Relaxed crystal structures

Tl2PtF6 (P-3m1), relaxed in r2SCAN+rVV10:
{"group": "P-3m1", "cell": {"a": 5.906, "c": 4.669}, "sites": [["Pt", "1a", 0, 0, 0], ["Tl", "2d", "1/3", "2/3", 0.7084], ["F", "6i", 0.1603, 0.8397, 0.2258]]}

Pb2ZnF6 (Cmce), relaxed in r2SCAN+rVV10:
{"group": "Cmce", "cell": {"a": 15.95, "b": 5.504, "c": 5.504}, "sites": [["Zn", "4a", 0, 0, 0], ["Pb", "8d", 0.3457, 0, 0], ["F", "8d", 0.1249, 0, 0], ["F", "8e", 0.25, 0.2484, 0.25], ["F", "8f", 0, 0.317, 0.183]]}

Pb2HgF6 (P-62m), relaxed in r2SCAN+rVV10:
{"group": "P-62m", "cell": {"a": 6.418, "c": 3.581}, "sites": [["Hg", "1b", 0, 0, 0.5], ["Pb", "2c", "1/3", "2/3", 0], ["F", "3f", 0.2438, 0, 0], ["F", "3g", 0.5909, 0, 0.5]]}

Sr2HgF6 (P-62m), relaxed in r2SCAN+rVV10:
{"group": "P-62m", "cell": {"a": 6.324, "c": 3.552}, "sites": [["Hg", "1b", 0, 0, 0.5], ["Sr", "2c", "1/3", "2/3", 0], ["F", "3f", 0.2463, 0, 0], ["F", "3g", 0.5803, 0, 0.5]]}

Pb2HgF6 (P-62c), relaxed in r2SCAN+rVV10:
{"group": "P-62c", "cell": {"a": 6.468, "c": 7.107}, "sites": [["Pb", "4f", "1/3", "2/3", 0.001], ["Hg", "2b", 0, 0, 0.25], ["F", "6g", 0.2436, 0, 0], ["F", "6h", 0.0456, 0.6131, 0.25]]}

Hg2PtF6 (R-3), relaxed in r2SCAN+rVV10:
{"group": "R-3", "cell": {"a": 7.317, "c": 8.942}, "sites": [["Pt", "3a", 0, 0, 0], ["Hg", "6c", 0, 0, 0.3585], ["F", "18f", 0.1765, 0.2251, 0.1379]]}

Hg2CdF6 (P-62m), relaxed in r2SCAN+rVV10:
{"group": "P-62m", "cell": {"a": 6.055, "c": 3.465}, "sites": [["Cd", "1b", 0, 0, 0.5], ["Hg", "2c", "1/3", "2/3", 0], ["F", "3f", 0.2538, 0, 0], ["F", "3g", 0.5977, 0, 0.5]]}
